Relaxed structures from a DFT study of interstitial O in amorphous In-Ga-Zn oxide (In:Ga:Zn = 2:1:1)

They can include metastable forms and reference structures, such as a clean host or a free molecule. Learned potentials proposed many of the starting structures, and made any amorphous part.

A periodic cell (Ga18In36O100Zn18), relaxed in r2SCAN:
172
Lattice="12.996 0 0 0 12.996 0 0 0 12.996" pbc="T T T"
In 0.852 6.73 0.003
O 3.331 1.023 0.068
O 10.398 2.31 0.113
O 5.631 2.538 0.089
O 5.31 8.43 0.121
Zn 4.164 11.681 0.129
O 2.985 6.237 0.155
O 11.014 12.555 0.262
In 10.474 6.467 0.412
O 8.411 12.635 0.425
In 7.349 8.584 0.495
O 5.606 12.823 0.777
In 12.087 3.571 0.966
In 4.826 6.698 1.131
Ga 9.76 0.753 1.166
O 9.007 7.651 1.214
O 1.093 10.405 1.191
Zn 8.723 3.824 1.255
Zn 5.895 3.948 1.437
Zn 2.527 4.445 1.375
Ga 2.55 9.045 1.445
O 8.187 1.984 1.51
O 0.613 5.045 1.51
O 10.426 4.727 1.768
O 3.719 10.657 1.825
Zn 7.084 11.97 1.756
O 1.079 0.366 1.856
In 4.359 1.225 1.902
O 1.146 7.83 1.866
O 7.129 10.105 1.932
O 11.536 7.365 2.092
O 6.463 7.473 2.348
O 4.236 5.18 2.45
O 2.813 2.857 2.511
O 3.791 8.09 2.492
O 10.805 10.168 2.544
O 7.392 4.547 2.575
In 12.766 9.425 2.567
In 2.103 11.776 2.686
O 12.198 2.425 2.76
In 5.348 9.472 2.752
In 9.823 8.345 2.941
O 10.009 0.39 2.989
O 5.536 2.544 3
In 0.123 6.373 3.186
In 1.164 1.882 3.357
Ga 7.187 6.175 3.405
O 6.805 12.886 3.436
In 7.485 1.911 3.482
O 3.313 0.337 3.625
Ga 10.104 4.918 3.582
Ga 10.852 1.809 3.81
Zn 4.146 3.657 3.756
Zn 10.194 11.513 3.77
O 8.996 6.377 3.944
Zn 3.657 6.565 3.884
O 0.927 10.672 3.899
O 9.583 3.192 4.085
O 11.697 5.297 4.379
O 1.813 6.113 4.391
O 12.879 8.181 4.467
O 5.863 10.155 4.659
O 9.648 8.911 4.907
Ga 6.809 11.789 4.905
O 6.272 6.585 4.988
O 0.894 3.151 5.063
O 1.018 0.582 5.227
O 8.655 11.608 5.225
O 3.638 7.887 5.32
O 4.069 4.639 5.357
O 11.438 11.318 5.37
Ga 2.932 0.445 5.468
O 7.564 1.984 5.53
O 10.963 1.375 5.608
Zn 8.923 7.225 5.79
In 11.577 9.124 5.819
In 0.529 11.566 5.753
In 1.998 4.635 5.899
In 1.615 7.867 5.862
In 5.515 8.468 5.907
O 2.755 11.685 6.018
Zn 12.854 2.006 6.231
Ga 11.756 5.56 6.207
In 9.359 2.887 6.316
O 7.906 4.519 6.308
O 5.792 12.489 6.299
Zn 10.241 12.654 6.283
In 5.811 5.153 6.453
O 10.825 7.109 6.539
Zn 8.895 10.129 6.457
O 7.571 8.657 6.645
O 3.772 1.557 6.697
In 5.919 1.594 6.708
O 0.447 6.061 6.717
O 0.595 9.575 6.746
O 11.098 4.057 6.989
O 8.439 5.689 7.037
In 4.276 11.451 7.378
O 4.668 9.392 7.646
O 10.501 9.626 7.631
O 5.513 3.555 7.769
O 2.316 4.498 7.933
O 5.859 6.781 7.943
O 2.25 7.551 7.981
O 12.766 11.977 8.02
O 9.475 12.232 7.964
O 12.74 1.985 8.127
O 9.691 2.327 8.282
Zn 10.604 7.789 8.314
Ga 7.243 8 8.316
O 7.041 1.404 8.466
In 3.584 3.07 8.63
In 1.123 10.398 8.61
Ga 11.359 3.16 8.722
In 1.04 6.026 8.776
Ga 3.607 8.421 8.815
O 2.436 12.175 8.771
Zn 8.595 5.396 8.951
In 10.991 11.199 9.029
In 0.913 0.592 9.124
O 8.859 7.351 9.074
O 5.13 11.715 9.252
In 8.84 0.735 9.356
O 12.6 4.534 9.532
O 12.094 7.226 9.498
Zn 5.795 0.422 9.589
Zn 6.675 3.071 9.552
Zn 5.358 5.946 9.632
O 7.358 9.275 9.593
O 2.655 9.666 9.842
O 4.95 2.054 10.038
O 2.115 2.227 10.018
O 9.995 4.677 9.986
O 7.034 4.938 10.091
O 12.79 10.111 10.228
O 4.148 4.614 10.284
O 4.367 7.567 10.314
Zn 3.42 11.491 10.344
O 11.168 2.538 10.549
Ga 11.394 5.75 10.554
O 10.241 9.734 10.587
In 6.594 10.81 10.647
O 10.24 12.602 10.552
Ga 8.758 8.437 10.747
Ga 11.747 8.586 10.846
O 7.228 12.771 10.834
O 1.437 5.876 10.906
O 0.28 0.023 11.05
O 8.173 2.254 10.995
In 0.783 3.576 11.022
Ga 9.644 3.33 11.371
O 10.374 7.274 11.433
Ga 3.131 5.439 11.518
O 4.801 10.541 11.612
In 11.545 0.916 11.74
O 7.585 7.337 11.709
Ga 4.208 8.778 11.717
In 3.987 2.514 11.778
Ga 7.337 5.54 11.867
O 8.105 9.972 12.032
In 1.073 10.141 12.012
O 2.438 11.732 12.06
In 9.634 11.364 12.179
O 12.007 5.302 12.316
O 12.799 8.425 12.334
O 2.518 3.825 12.388
O 8.883 4.702 12.508
In 7.077 1.106 12.591
O 0.165 2.333 12.612
O 2.594 8.781 12.58
In 1.377 0.498 12.801
O 5.89 5.305 12.947

A periodic cell (Ga18In36O100Zn18), relaxed in HSE06:
172
Lattice="12.996 0 0 0 12.996 0 0 0 12.996" pbc="T T T"
O 5.691 2.557 0.012
In 0.843 6.72 0.023
O 3.321 1.096 0.061
O 10.396 2.307 0.122
O 2.973 6.282 0.123
O 5.323 8.399 0.094
Zn 4.168 11.643 0.131
O 10.973 12.555 0.24
In 10.476 6.492 0.425
O 8.386 12.651 0.423
In 7.35 8.584 0.491
O 5.562 12.846 0.783
In 12.08 3.585 0.963
In 4.819 6.694 1.123
Ga 9.749 0.754 1.169
O 9.028 7.697 1.225
O 1.09 10.399 1.204
Zn 8.73 3.819 1.273
Zn 5.906 3.933 1.402
Zn 2.515 4.43 1.379
Ga 2.554 9.043 1.44
O 8.2 1.98 1.549
O 0.612 5.055 1.519
Zn 7.044 11.984 1.748
O 1.109 0.38 1.848
O 10.427 4.742 1.766
O 3.709 10.647 1.835
In 4.3 1.215 1.909
O 1.15 7.836 1.879
O 7.072 10.117 1.886
O 11.545 7.352 2.108
O 6.458 7.468 2.337
O 4.191 5.186 2.426
O 2.789 2.843 2.538
O 3.8 8.088 2.476
O 7.374 4.556 2.563
In 12.794 9.425 2.597
O 10.846 10.152 2.573
In 2.098 11.776 2.672
O 12.197 2.438 2.756
In 5.342 9.462 2.751
O 5.515 2.536 2.946
O 10.047 0.386 2.979
In 9.859 8.343 2.951
In 0.133 6.382 3.2
In 1.142 1.88 3.368
Ga 7.185 6.178 3.399
In 7.438 1.891 3.477
O 6.813 12.869 3.452
O 3.325 0.298 3.622
Ga 10.121 4.934 3.58
Zn 4.152 3.669 3.735
Ga 10.843 1.824 3.803
Zn 10.24 11.522 3.772
O 8.992 6.375 3.939
Zn 3.632 6.581 3.873
O 0.946 10.684 3.901
O 9.603 3.219 4.098
O 11.702 5.324 4.385
O 1.806 6.109 4.409
O 12.903 8.191 4.491
O 5.881 10.126 4.649
O 9.685 8.891 4.91
Ga 6.822 11.763 4.909
O 6.259 6.568 4.98
O 0.902 3.134 5.076
O 1.03 0.566 5.222
O 8.667 11.59 5.221
O 3.631 7.9 5.314
O 4.071 4.624 5.355
O 11.467 11.313 5.384
Ga 2.942 0.432 5.461
O 7.539 2.021 5.51
O 10.954 1.381 5.596
Zn 8.948 7.21 5.792
In 11.597 9.124 5.837
In 0.554 11.552 5.753
In 2.003 4.621 5.893
In 1.624 7.857 5.891
In 5.516 8.448 5.896
O 2.765 11.689 6.051
Zn 12.842 1.996 6.235
Ga 11.763 5.56 6.216
In 9.354 2.908 6.3
O 5.813 12.464 6.304
Zn 10.257 12.649 6.285
O 7.906 4.54 6.35
In 5.805 5.14 6.448
Zn 8.905 10.098 6.43
O 10.846 7.112 6.557
O 7.572 8.638 6.636
O 3.801 1.543 6.665
In 5.929 1.574 6.707
O 0.455 6.046 6.727
O 0.614 9.584 6.768
O 11.104 4.055 6.985
O 8.465 5.676 7.045
In 4.298 11.428 7.372
O 4.675 9.374 7.627
O 10.507 9.632 7.626
O 5.503 3.545 7.76
O 2.309 4.47 7.918
O 5.879 6.762 7.934
O 2.268 7.504 7.978
O 9.484 12.259 7.969
O 12.726 1.972 8.133
O 12.734 11.973 8.06
O 9.674 2.351 8.258
Zn 10.614 7.799 8.329
Ga 7.249 7.995 8.308
O 7.04 1.393 8.46
In 3.587 3.072 8.63
In 1.101 10.429 8.636
Ga 11.352 3.154 8.721
In 1.044 5.993 8.771
Ga 3.598 8.419 8.798
O 2.396 12.195 8.796
Zn 8.6 5.409 8.972
In 10.963 11.203 9.029
In 0.893 0.603 9.146
O 8.863 7.363 9.08
O 5.109 11.717 9.246
In 8.855 0.76 9.341
Zn 6.658 3.066 9.545
O 12.095 7.225 9.521
Zn 5.803 0.416 9.589
O 12.589 4.517 9.551
Zn 5.357 5.947 9.626
O 7.341 9.258 9.597
O 2.657 9.673 9.797
O 4.931 2.045 10.024
O 2.108 2.245 10.004
O 9.995 4.691 10.014
O 7.031 4.938 10.096
O 4.142 4.619 10.281
O 4.357 7.572 10.298
O 12.815 10.114 10.279
Zn 3.4 11.488 10.342
O 11.11 2.507 10.533
O 10.223 12.607 10.547
Ga 11.4 5.753 10.574
O 10.253 9.732 10.572
In 6.58 10.797 10.628
Ga 8.763 8.439 10.75
O 7.211 12.747 10.839
O 1.431 5.835 10.891
Ga 11.76 8.589 10.865
O 8.167 2.232 10.978
In 0.814 3.585 11.019
O 0.275 0.07 11.077
Ga 9.619 3.327 11.366
Ga 3.128 5.449 11.514
O 10.381 7.29 11.454
O 4.801 10.53 11.6
In 11.528 0.925 11.746
O 7.614 7.327 11.729
Ga 4.212 8.768 11.709
In 4.019 2.547 11.771
Ga 7.33 5.535 11.872
O 8.108 9.971 12.017
In 1.071 10.152 12.044
O 2.433 11.751 12.077
In 9.595 11.39 12.156
O 12.001 5.329 12.342
O 12.821 8.408 12.343
O 2.549 3.839 12.397
O 8.854 4.674 12.513
In 7.07 1.089 12.569
O 0.156 2.373 12.601
O 2.608 8.825 12.579
In 1.39 0.539 12.795
O 5.872 5.312 12.938

A periodic cell (Ga18In36O100Zn18, charge -1, net moment 1 μB), relaxed in r2SCAN:
172
Lattice="12.996 0 0 0 12.996 0 0 0 12.996" pbc="T T T"
O 3.362 1.155 0.038
In 0.853 6.737 0.025
O 10.414 2.29 0.113
O 5.701 2.55 0.11
O 5.307 8.422 0.096
Zn 4.201 11.611 0.145
O 2.979 6.283 0.157
O 11.004 12.531 0.238
In 10.493 6.488 0.436
O 8.408 12.614 0.418
In 7.35 8.583 0.492
O 5.589 12.821 0.761
In 12.091 3.582 0.944
In 4.835 6.701 1.124
Ga 9.768 0.729 1.157
Zn 8.731 3.798 1.238
O 9.062 7.732 1.208
O 1.087 10.412 1.224
Zn 2.554 4.46 1.358
O 8.207 1.959 1.508
Zn 5.896 3.974 1.451
O 0.627 5.049 1.519
Ga 2.565 9.034 1.482
Zn 7.069 11.965 1.749
O 1.124 0.397 1.827
O 10.42 4.734 1.757
In 4.363 1.25 1.889
O 1.151 7.837 1.899
O 7.111 10.105 1.917
O 3.721 10.641 1.854
O 11.55 7.349 2.133
O 6.502 7.462 2.306
O 4.286 5.159 2.427
O 2.834 2.888 2.531
O 7.412 4.565 2.542
O 3.818 8.063 2.509
In 12.772 9.416 2.6
O 10.815 10.146 2.601
O 12.216 2.431 2.744
In 2.095 11.787 2.686
In 5.363 9.448 2.782
O 10.045 0.364 2.974
O 5.551 2.537 3.029
In 9.826 8.325 2.988
In 0.146 6.356 3.211
In 1.18 1.907 3.347
Ga 7.17 6.17 3.42
O 6.801 12.881 3.417
In 7.505 1.903 3.479
O 3.318 0.348 3.612
Ga 10.079 4.905 3.574
Ga 10.873 1.794 3.789
Zn 4.179 3.678 3.785
Zn 10.192 11.509 3.789
O 0.928 10.684 3.918
O 9.589 3.156 4.029
O 8.983 6.37 3.962
Zn 3.765 6.551 3.977
O 11.683 5.275 4.371
O 1.854 6.125 4.398
O 12.868 8.17 4.497
O 5.859 10.188 4.66
O 6.148 6.652 4.912
Ga 6.802 11.821 4.912
O 9.619 8.877 4.956
O 0.912 3.172 5.071
O 1.01 0.598 5.202
O 8.652 11.604 5.226
O 3.612 7.981 5.308
Ga 2.932 0.475 5.45
O 4.118 4.701 5.369
O 11.434 11.319 5.394
O 7.661 1.725 5.524
O 10.974 1.38 5.593
O 7.727 4.213 5.837
Zn 8.874 7.175 5.843
In 11.557 9.121 5.832
In 0.525 11.575 5.778
In 2.041 4.648 5.906
In 1.617 7.883 5.867
In 5.473 8.544 5.962
O 2.731 11.73 6.024
Zn 12.865 2.005 6.219
Ga 11.753 5.549 6.195
In 9.337 2.883 6.288
O 5.763 12.518 6.294
Zn 10.204 12.671 6.267
In 5.943 5.23 6.488
Zn 8.864 10.129 6.483
O 10.779 7.063 6.556
O 3.779 1.591 6.676
In 5.945 1.63 6.691
O 0.438 6.053 6.708
O 7.498 8.741 6.684
O 0.586 9.577 6.762
O 11.032 4.088 7.006
O 7.943 6.051 7.212
In 4.24 11.509 7.398
O 4.559 9.464 7.647
O 10.509 9.615 7.642
O 5.532 3.578 7.768
O 2.319 4.511 7.945
O 5.571 6.935 7.985
O 2.224 7.566 7.992
O 12.801 11.955 8.04
O 9.473 12.205 7.958
O 12.716 1.97 8.113
O 9.677 2.311 8.252
Ga 7.294 7.806 8.253
Zn 10.632 7.781 8.326
O 7.043 1.399 8.459
In 3.598 3.072 8.621
In 1.169 10.344 8.634
Ga 11.34 3.152 8.719
In 1.016 6.035 8.77
Ga 3.662 8.335 8.808
O 2.445 12.152 8.795
Zn 8.647 5.393 8.86
In 11.014 11.191 9.02
In 0.915 0.588 9.121
O 8.945 7.366 9.163
In 8.847 0.72 9.342
O 5.138 11.741 9.256
Zn 6.689 3.081 9.519
O 12.592 4.519 9.541
O 12.116 7.221 9.513
Zn 5.814 0.435 9.621
Zn 5.354 5.898 9.608
O 7.237 9.099 9.6
O 2.719 9.62 9.867
O 4.968 2.065 10.047
O 2.105 2.229 9.973
O 9.989 4.665 9.952
O 7.044 4.955 10.064
O 4.143 4.58 10.308
O 12.821 10.099 10.251
O 4.212 7.412 10.421
Zn 3.438 11.467 10.362
O 11.117 2.499 10.527
O 10.268 12.6 10.53
Ga 11.384 5.741 10.565
O 10.251 9.73 10.595
In 6.593 10.754 10.556
Ga 8.73 8.428 10.747
O 7.265 12.716 10.813
O 1.428 5.903 10.895
Ga 11.755 8.578 10.87
O 8.158 2.229 10.979
In 0.848 3.615 11.015
O 0.307 0.015 11.059
Ga 9.624 3.312 11.35
Ga 3.162 5.583 11.467
O 10.414 7.254 11.459
O 4.821 10.515 11.594
In 11.569 0.912 11.742
Ga 4.17 8.771 11.712
In 4.077 2.664 11.79
O 7.636 7.303 11.772
Ga 7.327 5.518 11.853
O 8.087 9.96 11.989
In 1.063 10.177 12.06
In 9.614 11.36 12.136
O 2.476 11.75 12.097
O 12.011 5.281 12.328
O 2.539 3.906 12.372
O 12.797 8.436 12.371
O 8.867 4.661 12.485
In 7.084 1.077 12.575
O 0.177 2.355 12.578
O 2.582 8.819 12.616
In 1.444 0.559 12.769
O 5.85 5.291 12.899

A periodic cell (Ga18In36O100Zn18, charge -1, net moment 1 μB), relaxed in HSE06:
172
Lattice="12.996 0 0 0 12.996 0 0 0 12.996" pbc="T T T"
O 3.345 1.191 0.043
In 0.849 6.718 0.043
O 10.415 2.283 0.12
O 5.738 2.556 0.054
O 2.971 6.307 0.134
O 5.33 8.388 0.084
Zn 4.2 11.579 0.144
O 10.969 12.53 0.214
O 8.386 12.629 0.416
In 10.502 6.512 0.451
In 7.361 8.578 0.498
O 5.553 12.836 0.763
In 12.083 3.592 0.941
In 4.832 6.692 1.125
Ga 9.759 0.731 1.156
O 9.08 7.759 1.228
O 1.088 10.397 1.222
Zn 8.73 3.801 1.257
Zn 5.894 3.961 1.43
Zn 2.545 4.44 1.374
O 8.219 1.957 1.542
O 0.628 5.052 1.529
Ga 2.573 9.023 1.482
Zn 7.034 11.97 1.738
O 1.138 0.4 1.821
O 10.421 4.746 1.753
In 4.319 1.233 1.896
O 1.156 7.838 1.906
O 7.061 10.108 1.884
O 3.715 10.621 1.86
O 11.564 7.341 2.145
O 6.5 7.455 2.301
O 4.259 5.142 2.398
O 7.392 4.571 2.536
O 3.827 8.051 2.505
O 2.816 2.863 2.558
In 12.797 9.416 2.615
O 10.85 10.128 2.626
O 12.215 2.44 2.738
In 2.092 11.779 2.66
In 5.361 9.428 2.789
O 10.075 0.359 2.962
O 5.536 2.517 2.989
In 9.862 8.317 3.002
In 0.161 6.366 3.223
In 1.157 1.902 3.352
Ga 7.174 6.171 3.417
O 6.806 12.85 3.431
In 7.466 1.864 3.471
O 3.334 0.297 3.596
Ga 10.101 4.916 3.573
Ga 10.866 1.803 3.78
Zn 4.189 3.676 3.773
Zn 10.226 11.513 3.788
O 0.943 10.694 3.906
O 9.616 3.179 4.045
O 8.986 6.366 3.955
Zn 3.766 6.546 3.995
O 11.695 5.302 4.375
O 1.852 6.124 4.414
O 12.89 8.182 4.517
O 5.866 10.155 4.658
O 6.137 6.64 4.902
Ga 6.809 11.786 4.919
O 9.652 8.856 4.961
O 0.922 3.158 5.079
O 1.024 0.586 5.185
O 8.662 11.588 5.222
O 3.605 7.988 5.317
Ga 2.946 0.46 5.426
O 4.119 4.704 5.358
O 11.462 11.315 5.4
O 7.637 1.774 5.504
O 10.972 1.379 5.58
Zn 8.903 7.155 5.847
In 11.575 9.125 5.846
In 0.549 11.564 5.759
O 7.749 4.242 5.851
In 2.046 4.637 5.897
In 1.622 7.877 5.893
In 5.464 8.53 5.978
O 2.734 11.737 6.044
Zn 12.862 1.996 6.217
Ga 11.763 5.55 6.202
In 9.349 2.886 6.271
O 5.782 12.487 6.307
Zn 10.225 12.658 6.272
In 5.951 5.238 6.49
Zn 8.872 10.103 6.462
O 3.811 1.581 6.62
O 10.807 7.069 6.572
In 5.95 1.605 6.688
O 0.448 6.037 6.716
O 7.487 8.747 6.68
O 0.602 9.595 6.775
O 11.038 4.089 7.001
O 7.964 6.062 7.217
In 4.243 11.501 7.399
O 4.54 9.462 7.647
O 10.519 9.626 7.64
O 5.529 3.574 7.75
O 2.316 4.493 7.927
O 5.603 6.919 7.955
O 2.22 7.535 7.995
O 9.481 12.234 7.965
O 12.711 1.97 8.113
O 12.761 11.968 8.074
O 9.666 2.335 8.234
Ga 7.311 7.803 8.24
Zn 10.642 7.792 8.339
O 7.039 1.397 8.454
In 3.61 3.101 8.63
Ga 11.338 3.153 8.717
In 1.121 10.397 8.65
In 1.018 6.006 8.768
Ga 3.607 8.376 8.814
O 2.411 12.18 8.801
Zn 8.645 5.415 8.885
In 10.984 11.197 9.028
In 0.901 0.609 9.133
O 8.954 7.385 9.172
In 8.855 0.746 9.328
O 5.109 11.75 9.259
Zn 6.67 3.09 9.508
O 12.117 7.219 9.534
Zn 5.822 0.435 9.619
O 12.583 4.508 9.558
Zn 5.346 5.938 9.606
O 7.233 9.096 9.599
O 2.662 9.648 9.846
O 4.951 2.067 10.035
O 2.103 2.253 9.957
O 9.99 4.68 9.977
O 7.033 4.968 10.066
O 4.147 4.601 10.299
O 12.821 10.111 10.294
O 4.223 7.466 10.382
Zn 3.411 11.471 10.359
O 11.076 2.48 10.516
In 6.575 10.745 10.539
O 10.243 12.606 10.528
Ga 11.389 5.746 10.586
O 10.254 9.731 10.597
Ga 8.727 8.439 10.749
O 7.242 12.698 10.819
O 1.43 5.85 10.883
Ga 11.763 8.582 10.886
O 8.153 2.209 10.963
In 0.863 3.611 11.012
O 0.302 0.075 11.071
Ga 9.602 3.312 11.34
Ga 3.151 5.547 11.482
O 10.428 7.265 11.483
O 4.817 10.504 11.582
In 11.548 0.919 11.743
Ga 4.195 8.756 11.722
In 4.093 2.656 11.787
O 7.666 7.299 11.791
Ga 7.321 5.519 11.857
O 8.083 9.963 11.983
In 1.083 10.161 12.065
In 9.579 11.38 12.118
O 2.463 11.763 12.104
O 2.568 3.895 12.383
O 12.01 5.302 12.352
O 12.835 8.409 12.363
O 8.837 4.63 12.487
In 7.076 1.064 12.558
O 0.171 2.387 12.574
O 2.613 8.844 12.62
In 1.44 0.578 12.769
O 5.84 5.297 12.895

A periodic cell (Ga18In36O100Zn18, charge -1, net moment 1 μB), relaxed in r2SCAN:
172
Lattice="12.996 0 0 0 12.996 0 0 0 12.996" pbc="T T T"
O 2.983 6.534 0.045
In 0.835 6.768 0.006
O 3.34 1.384 0.081
O 5.259 8.441 0.132
Zn 4.176 11.598 0.173
O 10.418 2.237 0.336
O 10.934 12.503 0.302
In 10.444 6.482 0.403
O 8.329 12.615 0.445
In 7.291 8.618 0.501
O 5.476 12.893 0.799
In 12.088 3.553 1.046
Zn 6.045 3.861 1.149
Zn 8.819 3.673 1.167
In 4.776 6.696 1.155
O 8.974 7.69 1.204
Ga 9.688 0.7 1.263
O 1.034 10.501 1.278
Zn 2.522 4.369 1.457
O 0.62 5.062 1.542
Ga 2.517 9.087 1.457
O 8.14 1.933 1.63
O 10.42 4.733 1.735
Zn 6.958 12.053 1.812
O 1.332 0.504 1.915
O 1.102 7.895 1.885
O 7.007 10.168 1.924
O 3.68 10.676 1.902
In 4.092 1.183 2.005
O 11.504 7.355 2.083
O 6.424 7.488 2.357
O 5.483 2.598 2.541
O 7.408 4.529 2.459
O 4.096 5.22 2.466
O 3.745 8.108 2.502
In 12.738 9.471 2.627
O 10.776 10.169 2.57
O 2.805 2.898 2.791
In 5.296 9.472 2.832
In 2.079 11.79 2.799
O 12.169 2.424 2.862
In 9.815 8.336 2.943
O 10.035 0.341 3.057
In 0.091 6.407 3.183
Ga 7.218 6.147 3.29
In 1.113 1.94 3.527
Ga 10.118 4.913 3.55
O 6.704 12.967 3.493
In 7.322 2.063 3.584
O 3.38 0.232 3.802
Zn 4.453 3.702 3.785
Zn 10.181 11.496 3.818
Ga 10.774 1.814 3.88
O 9.007 6.362 3.876
Zn 3.578 6.571 3.894
O 0.854 10.735 3.998
O 9.549 3.251 4.141
O 11.693 5.307 4.37
O 1.736 6.197 4.439
O 12.811 8.211 4.489
O 5.842 10.125 4.75
O 9.618 8.868 4.913
Ga 6.771 11.806 4.908
O 5.974 3.139 5.033
O 6.495 6.529 4.992
O 0.802 3.208 5.195
O 8.597 11.555 5.235
O 1.02 0.605 5.33
O 4.043 4.891 5.264
O 3.628 7.964 5.276
O 11.35 11.306 5.447
Ga 2.914 0.415 5.621
O 7.892 1.648 5.624
O 10.949 1.375 5.66
Zn 8.793 7.131 5.735
In 2.005 4.681 5.891
In 1.591 7.907 5.888
In 5.545 8.308 5.919
In 11.521 9.109 5.857
In 0.417 11.617 5.86
Ga 11.731 5.531 6.203
O 2.702 11.665 6.217
Zn 12.739 2.087 6.349
In 6.045 4.939 6.302
O 5.753 12.509 6.294
Zn 10.051 12.721 6.259
In 9.332 3.009 6.408
Zn 8.848 10.061 6.445
In 5.958 1.639 6.618
O 10.611 6.952 6.556
O 0.38 6.125 6.735
O 7.589 8.537 6.665
O 3.764 1.582 6.788
O 8.177 4.812 6.84
O 0.548 9.57 6.801
O 11.207 3.98 6.998
In 4.388 11.275 7.315
O 10.448 9.564 7.648
O 4.782 9.243 7.698
O 5.433 3.726 7.907
O 2.26 4.451 7.918
O 5.88 6.706 7.88
O 2.298 7.474 7.94
O 12.718 11.978 8.05
O 9.399 12.191 7.97
O 12.696 1.96 8.247
O 9.712 2.329 8.345
Zn 10.514 7.719 8.318
O 6.991 1.409 8.426
Ga 7.185 7.939 8.358
In 3.485 2.947 8.57
In 1.138 10.457 8.643
Zn 8.527 5.24 8.686
Ga 11.361 3.176 8.812
In 1.012 6.013 8.757
Ga 3.616 8.323 8.841
O 8.776 7.2 9.048
In 10.943 11.189 9.013
O 2.337 12.253 8.954
Zn 5.34 5.452 9.22
O 5.115 11.644 9.209
In 0.839 0.623 9.296
In 8.809 0.714 9.335
Zn 5.73 0.38 9.503
O 12.06 7.262 9.486
O 12.598 4.55 9.584
O 7.403 9.254 9.572
Zn 6.631 2.961 9.652
O 2.725 9.677 9.745
O 9.991 4.728 9.845
O 4.838 1.979 9.96
O 2.047 2.291 10.126
O 7.068 4.847 10.063
O 4.072 4.577 10.311
O 12.807 10.161 10.274
O 4.172 7.428 10.43
Zn 3.418 11.496 10.375
Ga 11.375 5.777 10.541
O 10.229 9.716 10.56
In 6.573 10.765 10.618
O 10.237 12.613 10.558
O 11.123 2.606 10.674
Ga 8.759 8.385 10.74
Ga 11.764 8.615 10.846
O 7.176 12.734 10.783
O 8.207 2.174 10.922
O 1.439 5.964 10.864
In 0.85 3.744 11.142
O 0.214 0.006 11.225
Ga 9.525 3.426 11.174
Ga 3.22 5.764 11.401
O 10.35 7.28 11.423
O 4.783 10.52 11.6
In 4.019 2.764 11.701
O 7.568 7.34 11.725
Ga 4.121 8.764 11.747
Ga 7.277 5.546 11.793
In 11.476 0.96 11.854
O 8.082 9.963 12.021
In 0.957 10.344 12.115
O 2.481 11.856 12.143
In 9.588 11.369 12.168
O 12.028 5.371 12.31
O 8.844 4.67 12.443
O 12.768 8.488 12.369
In 7.022 1.022 12.544
O 2.568 4.067 12.467
O 5.924 2.723 12.567
O 2.529 9.027 12.592
O 0.176 2.412 12.655
In 1.464 0.658 12.812
O 5.839 5.37 12.911
